Relaxed point defects in In7N35Lu27Zr (P3)

Each is one defect in a periodic cell, named by the atoms that it adds and removes. Nearby atoms may have rearranged, and its site needn't be the most stable one. Unless it was free, the lattice is the bulk crystal's, which may come from another functional.

One interstitial H atom (HIn7Lu27N35Zr), relaxed in r2SCAN with the lattice free:
71
Lattice="4.4691 7.7342 0.0505 4.4806 -7.7407 -0.0329 -0.0263 -0.0742 -13.9264" pbc="T T T"
In 3.779 -4.564 -13.785
In 6.338 -2.377 -13.764
In 3.153 -1.245 -13.76
In 2.519 2.06 -13.754
In 4.402 7.536 -13.841
In 5.706 0.958 -13.74
In 5.061 4.26 -13.736
H 4.861 -6.671 -12.017
N 4.52 -7.641 -11.878
N 3.85 -4.476 -11.758
N 6.428 -2.208 -11.747
N 3.207 -1.13 -11.738
N 5.748 1.094 -11.721
N 2.512 2.167 -11.728
N 5.108 4.451 -11.719
Lu 5.762 -4.061 -10.698
Lu 2.575 -2.988 -10.711
Lu 5.112 -0.77 -10.687
Lu 4.45 2.577 -10.679
Lu 2.014 0.326 -10.588
Lu 7.577 1.492 -10.573
Lu 3.839 5.886 -10.628
N 4.477 -2.609 -9.176
N 3.827 0.705 -9.162
N 6.385 2.921 -9.153
N 3.195 4.05 -9.167
N 5.092 -6.002 -9.142
N 1.222 -1.43 -9.139
N 7.113 -0.369 -9.122
Lu 3.831 -4.44 -7.921
Lu 6.392 -2.249 -7.916
Lu 3.211 -1.144 -7.899
Zr -0.001 -0.018 -7.941
Lu 5.732 1.08 -7.883
Lu 2.556 2.189 -7.891
Lu 5.101 4.392 -7.886
N 5.756 -4.088 -6.476
N 2.553 -2.987 -6.476
N 5.103 -0.771 -6.458
N 1.877 0.327 -6.483
N 7.685 1.41 -6.464
N 3.834 5.891 -6.451
N 4.464 2.543 -6.447
Lu 5.109 -5.939 -5.229
Lu 4.47 -2.624 -5.204
Lu 1.269 -1.515 -5.216
Lu 7.022 -0.412 -5.198
Lu 3.822 0.694 -5.189
Lu 6.38 2.903 -5.176
Lu 3.184 4.011 -5.179
N 3.825 -4.473 -3.736
N 6.383 -2.265 -3.72
N 3.185 -1.15 -3.72
N 5.737 1.055 -3.707
N 2.545 2.164 -3.706
N 5.101 4.368 -3.693
N 4.456 7.687 -3.666
Lu 5.74 -4.115 -2.502
Lu 2.545 -3.001 -2.505
Lu 5.1 -0.795 -2.486
Lu 1.909 0.315 -2.501
Lu 7.649 1.42 -2.483
Lu 4.459 2.52 -2.47
Lu 3.811 5.824 -2.479
N 5.097 -5.964 -1.018
N 4.458 -2.64 -1.008
N 1.276 -1.546 -1.021
N 6.997 -0.439 -1.003
N 3.823 0.676 -0.994
N 6.373 2.886 -0.979
N 3.175 3.992 -0.981
